Relaxed structures: P41212 TeO2(110) on R-3m NaYS2(0001)

1 cell of TeO2(110) on 4 of NaYS2(0001), with [1-10] along [1-100]; the film is strained by +4.2% and +1.5% in the plane and −1.0% along its normal. The learned potential PET-MAD placed the film on the substrate, for up to three pairs of terminations. DFT then relaxed up to 6 Å on each side of the interface, with the rest of the substrate held and the rest of the film rigid, and the same atoms of each slab alone.

The interface (12 Na, 48 O, 24 S, 24 Te and 12 Y atoms), relaxed in r2SCAN+rVV10:
120
Lattice="-5.9381 -3.4283 0 3.9587 -6.8567 0 0 0 53.76" pbc="T T F"
Na -0.03 -6.873 6.968
Na -2.009 -3.445 6.968
S -0.016 -4.58 8.317
S -1.995 -1.152 8.317
S -1.971 -7.993 8.378
S -3.95 -4.564 8.378
Y 1.997 -5.706 9.829
Y 0.018 -2.277 9.829
Y -2.002 -5.727 9.895
Y -3.981 -2.298 9.895
S 3.936 -6.869 11.373
S 0.021 -6.843 11.371
S -1.959 -3.414 11.371
S 1.956 -3.441 11.373
Na -1.979 -8 13.148
Na -3.959 -4.571 13.148
Na 0 -4.571 13.148
Na -1.979 -1.143 13.148
S -1.979 -5.714 14.911
S 1.979 -5.714 14.911
S -3.959 -2.286 14.911
S 0 -2.286 14.911
Y 0 -6.857 16.426
Y -1.979 -3.428 16.426
Y 1.979 -3.428 16.426
Y 0 0 16.426
S -1.979 -8 17.941
S -3.959 -4.571 17.941
S 0 -4.571 17.941
S -1.979 -1.143 17.941
Na -1.979 -5.714 19.704
Na 1.979 -5.714 19.704
Na -3.959 -2.286 19.704
Na 0 -2.286 19.704
S 0.001 -6.879 21.473
S -3.927 -6.846 21.467
S -1.988 -3.428 21.471
S -0.021 -0.023 21.469
Y 0.05 -4.561 22.935
Y -1.969 -8.064 22.982
Y -3.987 -4.549 22.984
Y -2.01 -1.174 23.036
S -1.94 -5.696 24.396
S 1.985 -5.745 24.485
S -3.991 -2.32 24.544
S -0.016 -2.308 24.51
Na -0.221 -7.081 26.545
Te -1.736 -4.177 26.669
Te 1.876 -3.564 26.761
Na 3.409 -7.096 26.953
O 0.061 -4.703 26.97
O -2.299 -5.843 27.361
O 2.71 -4.847 27.863
O 0.945 -2.306 27.864
O 1.35 -7.648 28.02
O -2.018 -3.522 28.577
O -0.833 -9.204 29.021
Te -2.559 -1.897 29.464
O -0.597 -1.287 29.706
Te -2.427 -8.672 29.866
Te -4.778 -5.415 29.897
Te -0.553 -5.379 30.063
O 0.917 -3.817 30.247
O -2.066 -6.859 30.258
O 0.588 -6.395 31.18
O -1.614 -4.372 31.229
O -1.67 -9.099 31.796
O 0.842 -1.74 31.968
O 2.428 -7.595 32.782
O -3.358 -3.133 32.781
Te -5.412 -3.648 33.035
Te 0.702 -6.978 33.234
Te -1.631 -3.75 33.231
Te -3.435 -7.082 33.414
O -1.953 -5.571 33.652
O 1.016 -5.157 33.667
O -2.328 -8.082 34.557
O 1.393 -2.655 34.559
O 1.248 -7.31 35.245
O -2.185 -3.416 35.246
O -0.541 -9.309 36.125
O -0.389 -1.419 36.125
Te -2.443 -1.933 36.378
Te -2.267 -8.692 36.577
Te -4.601 -5.464 36.575
Te -0.466 -5.368 36.758
O -1.953 -6.871 37.01
O 1.016 -3.856 36.995
O 0.641 -6.368 37.901
O -1.576 -4.369 37.902
O -1.722 -9.024 38.589
O 0.784 -1.702 38.59
O 2.428 -7.595 39.469
O -3.358 -3.133 39.468
Te -5.412 -3.648 39.721
Te 0.702 -6.978 39.92
Te -1.631 -3.75 39.918
Te -3.435 -7.082 40.101
O -1.953 -5.571 40.339
O 1.016 -5.157 40.354
O -2.267 -8.116 41.167
O 1.434 -2.693 41.33
O 1.159 -7.408 41.935
O -2.204 -3.464 41.943
O -0.439 -1.466 42.795
O -0.616 -9.317 43.024
Te -2.454 -1.99 43.116
Te -2.355 -8.597 43.228
Te -4.643 -5.449 43.352
Te -0.598 -5.238 43.509
O -2.045 -6.771 43.58
O 0.99 -3.793 43.892
O 0.585 -6.475 44.656
O -1.642 -4.349 44.682
O -2.37 -8.791 45.333
O -5.143 -4.651 45.333
O 0.197 -8.966 46.164
Te -5.551 -3.225 46.437
Te 0.486 -7.112 46.457
O 2.299 -7.343 46.805

The strained slab of P41212 TeO2(110) alone (48 O and 24 Te atoms), relaxed in r2SCAN+rVV10:
72
Lattice="-5.9381 -3.4283 0 3.9587 -6.8567 0 0 0 33.6" pbc="T T F"
O -2.107 -5.289 6.606
Te -1.358 -3.622 6.922
Te -3.678 -6.71 6.953
O 0.366 -4.298 7.178
O -2.677 -7.799 8.046
O -4.454 -5.432 8.056
O 1.286 -7.262 8.67
O -1.941 -3.36 8.716
O -0.541 -9.225 9.473
O -0.397 -1.257 9.821
Te -2.443 -1.732 9.856
Te -2.219 -8.623 10.033
Te -4.603 -5.331 10.162
Te -0.386 -5.36 10.276
O 1.095 -3.762 10.346
O -1.847 -6.84 10.56
O 0.756 -6.326 11.432
O -1.437 -4.328 11.447
O -1.688 -9.089 12.037
O 0.877 -1.734 12.206
O 2.476 -7.58 13.015
O -3.31 -3.118 13.014
Te -5.364 -3.632 13.268
Te 0.751 -6.963 13.467
Te -1.583 -3.734 13.464
Te -3.387 -7.066 13.647
O -1.905 -5.555 13.885
O 1.065 -5.141 13.9
O -2.28 -8.067 14.79
O 1.441 -2.639 14.792
O 1.296 -7.295 15.478
O -2.136 -3.401 15.479
O -0.493 -9.294 16.358
O -0.341 -1.404 16.358
Te -2.395 -1.918 16.611
Te -2.218 -8.677 16.81
Te -4.552 -5.448 16.808
Te -0.418 -5.352 16.99
O -1.905 -6.856 17.243
O 1.064 -3.841 17.228
O 0.69 -6.352 18.134
O -1.528 -4.354 18.135
O -1.673 -9.009 18.822
O 0.833 -1.687 18.823
O 2.476 -7.58 19.702
O -3.31 -3.118 19.701
Te -5.364 -3.632 19.954
Te 0.751 -6.963 20.153
Te -1.583 -3.734 20.151
Te -3.387 -7.066 20.334
O -1.905 -5.555 20.572
O 1.065 -5.141 20.587
O -2.218 -8.1 21.399
O 1.482 -2.678 21.563
O 1.208 -7.393 22.168
O -2.155 -3.449 22.176
O -0.391 -1.451 23.028
O -0.568 -9.302 23.257
Te -2.405 -1.975 23.349
Te -2.306 -8.582 23.461
Te -4.594 -5.433 23.585
Te -0.549 -5.222 23.742
O -1.996 -6.756 23.812
O 1.038 -3.777 24.125
O 0.633 -6.46 24.889
O -1.593 -4.333 24.915
O -2.321 -8.775 25.566
O -5.094 -4.636 25.566
O 0.246 -8.951 26.397
Te 0.535 -7.097 26.69
Te -5.502 -3.21 26.67
O 2.347 -7.328 27.038

The interface (12 Na, 48 O, 24 S, 24 Te and 12 Y atoms), relaxed in r2SCAN+rVV10:
120
Lattice="-5.9381 -3.4283 0 3.9587 -6.8567 0 0 0 56" pbc="T T F"
Na -0.03 -6.873 6.954
Na -2.009 -3.445 6.954
S -0.016 -4.58 8.303
S -1.995 -1.152 8.303
S -1.971 -7.993 8.364
S -3.95 -4.564 8.364
Y 1.997 -5.706 9.816
Y 0.018 -2.277 9.816
Y -2.002 -5.727 9.882
Y -3.981 -2.298 9.882
S 3.936 -6.869 11.359
S 0.021 -6.843 11.357
S -1.959 -3.414 11.357
S 1.956 -3.441 11.359
Na -1.979 -8 13.134
Na -3.959 -4.571 13.134
Na 0 -4.571 13.134
Na -1.979 -1.143 13.134
S -1.979 -5.714 14.897
S 1.979 -5.714 14.897
S -3.959 -2.286 14.897
S 0 -2.286 14.897
Y 0 -6.857 16.412
Y -1.979 -3.428 16.412
Y 1.979 -3.428 16.412
Y 0 0 16.412
S -1.979 -8 17.927
S -3.959 -4.571 17.927
S 0 -4.571 17.927
S -1.979 -1.143 17.927
Na -1.979 -5.714 19.69
Na 1.979 -5.714 19.69
Na -3.959 -2.286 19.69
Na 0 -2.286 19.69
S -1.973 -10.27 21.462
S -3.944 -6.852 21.472
S -0.028 -6.863 21.48
S -1.982 -3.432 21.468
Y -2.009 -8.022 23.026
Y 1.989 -7.978 22.969
Y -3.975 -4.567 22.983
Y 0.026 -4.562 22.972
S -1.999 -5.702 24.526
S 1.957 -5.728 24.497
S -3.947 -2.293 24.508
S 0.021 -2.258 24.486
Na -1.882 -3.405 25.801
Na -0.079 -6.847 25.947
O 0.373 -7.621 27.96
O -2.076 -3.23 28.229
Te -3.32 -4.749 28.444
Te -1.934 -1.248 28.421
O -2.296 -5.752 29.602
O -4.61 -4.013 29.551
O 1.19 -5.226 30.314
O -2.122 -1.309 30.331
O -0.525 -7.267 31.22
O 3.55 -6.171 31.224
Te 1.464 -6.566 31.491
Te -2.22 -6.598 31.613
Te -4.657 -3.398 31.66
Te -0.447 -3.334 31.836
O -4.895 -5.233 32.038
O -1.908 -4.816 32.163
O 0.674 -4.311 32.996
O -1.526 -2.308 32.99
O -1.812 -7.029 33.64
O -5.114 -3.089 33.668
O 0.581 -7.955 34.554
O 2.408 -5.561 34.555
Te -1.474 -8.47 34.808
Te 0.682 -4.944 35.007
Te -1.652 -1.715 35.005
Te -3.455 -5.047 35.187
O -1.974 -3.536 35.425
O 0.996 -3.122 35.44
O -2.348 -6.047 36.331
O -4.565 -4.049 36.332
O 1.228 -5.276 37.018
O -2.205 -1.382 37.019
O -0.561 -7.275 37.898
O 3.55 -6.241 37.898
Te 1.495 -6.756 38.151
Te -4.621 -3.429 38.348
Te -2.287 -6.658 38.35
Te -0.486 -3.333 38.531
O -1.973 -4.836 38.783
O 0.996 -1.822 38.769
O 0.621 -4.333 39.674
O -1.596 -2.334 39.675
O -1.742 -6.99 40.362
O -5.174 -3.096 40.363
O 0.581 -7.955 41.241
O 2.408 -5.561 41.242
Te -1.474 -8.47 41.495
Te 0.682 -4.944 41.694
Te -1.652 -1.715 41.691
Te -3.455 -5.047 41.874
O -1.974 -3.536 42.112
O 0.996 -3.122 42.127
O -2.343 -6.04 43.039
O -4.552 -4.006 43.012
O 1.192 -5.356 43.703
O -2.154 -1.419 43.707
O -0.575 -7.354 44.55
O 3.514 -6.283 44.666
Te 1.458 -6.824 44.872
Te -2.287 -6.679 45.038
Te -4.66 -3.521 45.087
Te -0.626 -3.26 45.233
O 1.016 -1.921 45.38
O -1.961 -4.922 45.585
O 0.629 -4.293 46.39
O -1.623 -2.315 46.414
O -1.719 -7.24 47.075
O -5.137 -3.233 47.164
O 2.181 -5.839 47.93
Te -1.896 -8.718 48.19
Te 0.668 -4.604 48.295
O 1.647 -3.255 48.977

The strained slab of P41212 TeO2(110) alone (48 O and 24 Te atoms), relaxed in r2SCAN+rVV10:
72
Lattice="-5.9381 -3.4283 0 3.9587 -6.8567 0 0 0 34.56" pbc="T T F"
O 0.497 -8.586 6.577
Te -1.869 -1.54 7.368
Te -3.012 -4.76 7.456
O -1.598 -3.447 7.766
O -2.235 -6.086 8.477
O -4.396 -4.18 8.531
O 1.149 -5.246 9.231
O -2.263 -1.317 9.228
O 3.579 -6.294 10.026
O -0.512 -7.317 10.261
Te 1.467 -6.582 10.399
Te -2.224 -6.638 10.554
Te -4.635 -3.429 10.597
Te -0.44 -3.318 10.776
O -1.945 -4.818 10.968
O 1.047 -1.821 11.052
O 0.629 -4.347 11.936
O -1.553 -2.328 11.931
O -1.844 -6.989 12.617
O -5.17 -3.055 12.574
O 0.557 -7.945 13.495
O 2.384 -5.551 13.496
Te -1.498 -8.46 13.749
Te 0.659 -4.934 13.948
Te -1.675 -1.705 13.945
Te -3.479 -5.037 14.128
O -1.998 -3.526 14.366
O 0.972 -3.112 14.381
O -2.372 -6.038 15.271
O -4.589 -4.039 15.273
O 1.204 -5.266 15.959
O -2.229 -1.372 15.96
O -0.585 -7.265 16.839
O 3.526 -6.231 16.838
Te 1.471 -6.746 17.092
Te -2.311 -6.648 17.291
Te -4.645 -3.419 17.289
Te -0.51 -3.323 17.471
O -1.997 -4.827 17.724
O 0.972 -1.812 17.709
O 0.597 -4.323 18.615
O -1.62 -2.325 18.616
O -1.765 -6.98 19.302
O -5.198 -3.086 19.304
O 0.557 -7.945 20.182
O 2.384 -5.551 20.183
Te -1.498 -8.46 20.435
Te 0.659 -4.934 20.634
Te -1.675 -1.705 20.632
Te -3.479 -5.037 20.815
O -1.998 -3.526 21.053
O 0.972 -3.112 21.068
O -2.367 -6.03 21.98
O -4.576 -3.997 21.953
O 1.168 -5.346 22.644
O -2.178 -1.409 22.648
O -0.599 -7.344 23.49
O 3.491 -6.274 23.607
Te 1.434 -6.814 23.813
Te -2.311 -6.669 23.979
Te -4.684 -3.511 24.028
Te -0.65 -3.25 24.174
O 0.992 -1.911 24.321
O -1.985 -4.912 24.525
O 0.605 -4.283 25.331
O -1.647 -2.305 25.355
O -1.743 -7.23 26.016
O -5.161 -3.223 26.105
O 2.157 -5.829 26.871
Te -1.92 -8.708 27.13
Te 0.644 -4.595 27.236
O 1.623 -3.246 27.918
